Relaxed surfaces of V4W5Mo2 (C2/m)

Miller indices refer to the conventional cell with roughly a = 27.9 Å, b = 4.4 Å, c = 2.7 Å, beta = 93.8°. A slab's termination, or an adsorbate's site, needn't be the most stable one. Unless it was free, the lattice is the bulk crystal's, which may come from another functional.

A (010) slab (8 Mo, 16 V and 20 W atoms), relaxed in RPBE:
44
Lattice="2.7286 0 0 0.9309 28.0135 0 0 0 21.3517" pbc="T T F"
Mo 1.806 2.548 7.422
V 0.937 5.11 7.429
W 2.745 7.648 7.419
W 1.81 10.192 7.441
W 1.85 17.821 7.441
W 0.915 20.366 7.419
V 2.723 22.903 7.429
Mo 1.854 25.465 7.422
W 0 0 7.487
V 0.891 12.731 7.482
V 2.769 15.282 7.482
V 0.913 1.255 9.552
W 2.722 3.814 9.556
W 1.824 6.365 9.566
V 0.91 8.92 9.551
Mo 2.737 11.458 9.584
W 1.83 14.007 9.592
Mo 0.923 16.555 9.584
V 2.749 19.094 9.551
W 1.836 21.648 9.566
W 0.937 24.199 9.556
V 2.746 26.758 9.552
W 0 0 11.76
Mo 1.822 2.549 11.768
V 0.919 5.087 11.8
W 2.734 7.642 11.786
W 1.836 10.193 11.795
V 0.917 12.752 11.8
V 2.743 15.262 11.8
W 1.823 17.821 11.795
W 0.925 20.372 11.786
V 2.74 22.926 11.8
Mo 1.838 25.465 11.768
V 0.939 1.276 13.869
W 2.748 3.815 13.911
W 1.814 6.359 13.933
V 0.893 8.896 13.923
Mo 2.753 11.458 13.929
W 1.83 14.007 13.865
Mo 0.907 16.555 13.929
V 2.766 19.117 13.923
W 1.846 21.655 13.933
W 0.911 24.199 13.911
V 2.72 26.738 13.869

A (010) slab with CO added as an adsorbate (1 C, 24 Mo, 1 O, 48 V and 60 W atoms), relaxed in RPBE with the first 66 atoms held:
134
Lattice="8.1857 0 0 0.9309 28.0135 0 0 0 21.3517" pbc="T T F"
W 0 0 6.237
W 2.729 0 6.237
W 5.457 0 6.237
Mo 1.806 2.548 6.172
Mo 4.534 2.548 6.172
Mo 7.263 2.548 6.172
V 0.937 5.11 6.179
V 3.665 5.11 6.179
V 6.394 5.11 6.179
W 2.745 7.648 6.169
W 5.473 7.648 6.169
W 8.202 7.648 6.169
W 1.81 10.192 6.191
W 4.539 10.192 6.191
W 7.267 10.192 6.191
V 0.891 12.731 6.232
V 3.619 12.731 6.232
V 6.348 12.731 6.232
V 2.769 15.282 6.232
V 5.497 15.282 6.232
V 8.226 15.282 6.232
W 1.85 17.821 6.191
W 4.578 17.821 6.191
W 7.307 17.821 6.191
W 0.915 20.366 6.169
W 3.643 20.366 6.169
W 6.372 20.366 6.169
V 2.723 22.903 6.179
V 5.451 22.903 6.179
V 8.18 22.903 6.179
Mo 1.854 25.465 6.172
Mo 4.582 25.465 6.172
Mo 7.311 25.465 6.172
V 0.913 1.255 8.302
V 3.642 1.255 8.302
V 6.37 1.255 8.302
W 2.722 3.814 8.306
W 5.451 3.814 8.306
W 8.179 3.814 8.306
W 1.824 6.365 8.316
W 4.553 6.365 8.316
W 7.281 6.365 8.316
V 0.91 8.92 8.301
V 3.639 8.92 8.301
V 6.368 8.92 8.301
Mo 2.737 11.458 8.334
Mo 5.465 11.458 8.334
Mo 8.194 11.458 8.334
W 1.83 14.007 8.342
W 4.558 14.007 8.342
W 7.287 14.007 8.342
Mo 0.923 16.555 8.334
Mo 3.652 16.555 8.334
Mo 6.38 16.555 8.334
V 2.749 19.094 8.301
V 5.478 19.094 8.301
V 8.206 19.094 8.301
W 1.836 21.648 8.316
W 4.564 21.648 8.316
W 7.293 21.648 8.316
W 0.937 24.199 8.306
W 3.666 24.199 8.306
W 6.394 24.199 8.306
V 2.746 26.758 8.302
V 5.475 26.758 8.302
V 8.204 26.758 8.302
W 2.723 0.005 10.511
W 5.448 0.004 10.53
Mo 7.282 2.543 10.537
Mo 1.818 2.561 10.528
Mo 4.546 2.555 10.508
V 0.91 5.096 10.547
W 2.733 7.648 10.537
W 5.461 7.643 10.538
W 8.188 7.648 10.538
W 1.831 10.196 10.549
W 4.561 10.195 10.549
W 7.288 10.195 10.547
W 1.827 17.819 10.55
W 4.557 17.818 10.548
W 7.285 17.819 10.548
W 0.927 20.371 10.539
W 3.655 20.366 10.537
W 6.385 20.368 10.539
V 5.48 22.921 10.548
Mo 1.839 25.462 10.509
Mo 4.565 25.461 10.532
Mo 7.295 25.468 10.521
W 9.113 28.009 10.523
V 3.64 5.094 10.552
V 6.372 5.087 10.551
V 0.916 12.753 10.553
V 3.644 12.754 10.554
V 6.374 12.752 10.553
V 2.743 15.261 10.554
V 5.472 15.261 10.552
V 8.201 15.261 10.553
V 2.749 22.921 10.552
V 8.202 22.927 10.553
V 6.383 1.27 12.63
W 1.828 14.007 12.62
W 4.559 14.007 12.618
W 7.287 14.008 12.617
V 8.184 26.745 12.621
V 0.894 1.294 12.747
V 3.634 1.291 12.66
W 2.715 3.838 12.658
W 5.445 3.8 12.659
W 8.176 3.858 12.675
W 1.809 6.384 12.681
W 4.542 6.361 12.682
W 7.268 6.378 12.689
V 0.885 8.915 12.678
V 3.621 8.901 12.678
V 6.345 8.9 12.677
Mo 2.747 11.462 12.685
Mo 5.476 11.46 12.685
Mo 8.205 11.459 12.683
Mo 0.914 16.557 12.686
Mo 3.64 16.551 12.684
Mo 6.371 16.554 12.686
V 2.768 19.113 12.678
V 5.499 19.104 12.676
V 8.227 19.117 12.677
W 1.843 21.645 12.682
W 4.582 21.628 12.685
W 7.304 21.644 12.691
W 0.938 24.212 12.657
W 3.669 24.154 12.657
W 6.389 24.187 12.662
V 2.727 26.724 12.655
V 5.468 26.731 12.672
C 2.163 0.389 13.849
O 4.191 27.65 14.044

A (010) slab with CO added as an adsorbate (1 C, 24 Mo, 1 O, 48 V and 60 W atoms), relaxed in RPBE with the first 66 atoms held:
134
Lattice="8.1857 0 0 0.9309 28.0135 0 0 0 21.3517" pbc="T T F"
W 0 0 6.237
W 2.729 0 6.237
W 5.457 0 6.237
Mo 1.806 2.548 6.172
Mo 4.534 2.548 6.172
Mo 7.263 2.548 6.172
V 0.937 5.11 6.179
V 3.665 5.11 6.179
V 6.394 5.11 6.179
W 2.745 7.648 6.169
W 5.473 7.648 6.169
W 8.202 7.648 6.169
W 1.81 10.192 6.191
W 4.539 10.192 6.191
W 7.267 10.192 6.191
V 0.891 12.731 6.232
V 3.619 12.731 6.232
V 6.348 12.731 6.232
V 2.769 15.282 6.232
V 5.497 15.282 6.232
V 8.226 15.282 6.232
W 1.85 17.821 6.191
W 4.578 17.821 6.191
W 7.307 17.821 6.191
W 0.915 20.366 6.169
W 3.643 20.366 6.169
W 6.372 20.366 6.169
V 2.723 22.903 6.179
V 5.451 22.903 6.179
V 8.18 22.903 6.179
Mo 1.854 25.465 6.172
Mo 4.582 25.465 6.172
Mo 7.311 25.465 6.172
V 0.913 1.255 8.302
V 3.642 1.255 8.302
V 6.37 1.255 8.302
W 2.722 3.814 8.306
W 5.451 3.814 8.306
W 8.179 3.814 8.306
W 1.824 6.365 8.316
W 4.553 6.365 8.316
W 7.281 6.365 8.316
V 0.91 8.92 8.301
V 3.639 8.92 8.301
V 6.368 8.92 8.301
Mo 2.737 11.458 8.334
Mo 5.465 11.458 8.334
Mo 8.194 11.458 8.334
W 1.83 14.007 8.342
W 4.558 14.007 8.342
W 7.287 14.007 8.342
Mo 0.923 16.555 8.334
Mo 3.652 16.555 8.334
Mo 6.38 16.555 8.334
V 2.749 19.094 8.301
V 5.478 19.094 8.301
V 8.206 19.094 8.301
W 1.836 21.648 8.316
W 4.564 21.648 8.316
W 7.293 21.648 8.316
W 0.937 24.199 8.306
W 3.666 24.199 8.306
W 6.394 24.199 8.306
V 2.746 26.758 8.302
V 5.475 26.758 8.302
V 8.204 26.758 8.302
W 2.734 -0.001 10.488
W 5.458 0.004 10.54
Mo 1.822 2.549 10.522
Mo 7.29 2.538 10.531
Mo 4.555 2.564 10.517
V 3.645 5.094 10.549
W 2.736 7.646 10.538
W 5.464 7.645 10.538
W 8.193 7.642 10.539
W 1.834 10.194 10.55
W 4.563 10.196 10.55
W 7.291 10.194 10.55
W 1.826 17.821 10.549
W 4.555 17.818 10.549
W 7.284 17.821 10.548
W 0.926 20.372 10.538
W 3.653 20.37 10.538
W 6.382 20.368 10.538
V 5.47 22.925 10.55
Mo 1.825 25.447 10.489
Mo 4.555 25.462 10.531
Mo 7.283 25.471 10.534
W 0.941 28.001 10.528
V 0.922 5.086 10.554
V 6.382 5.089 10.556
V 0.917 12.754 10.553
V 3.645 12.753 10.554
V 6.374 12.752 10.553
V 2.744 15.261 10.554
V 5.473 15.261 10.553
V 8.2 15.262 10.553
V 2.744 22.925 10.555
V 8.188 22.923 10.554
V 3.628 1.329 12.634
V 6.444 1.283 12.634
W 5.475 3.827 12.648
W 1.829 14.009 12.617
W 4.56 14.007 12.617
W 7.287 14.007 12.616
V 8.21 26.729 12.645
V 0.955 1.25 12.677
W 2.74 3.829 12.663
W 8.207 3.805 12.673
W 1.817 6.378 12.688
W 4.544 6.374 12.684
W 7.284 6.366 12.685
V 0.897 8.903 12.676
V 3.627 8.899 12.676
V 6.348 8.898 12.676
Mo 2.746 11.463 12.685
Mo 5.476 11.458 12.686
Mo 8.205 11.46 12.686
Mo 0.912 16.558 12.684
Mo 3.642 16.554 12.683
Mo 6.373 16.555 12.686
V 2.765 19.117 12.675
V 5.496 19.108 12.672
V 8.229 19.122 12.674
W 4.58 21.643 12.682
W 7.303 21.646 12.684
W 1.847 21.658 12.683
W 0.931 24.215 12.658
W 3.665 24.187 12.666
W 6.383 24.199 12.672
V 2.702 26.714 12.666
V 5.452 26.751 12.732
C 3.811 27.725 13.827
O 4.042 0.117 14.305
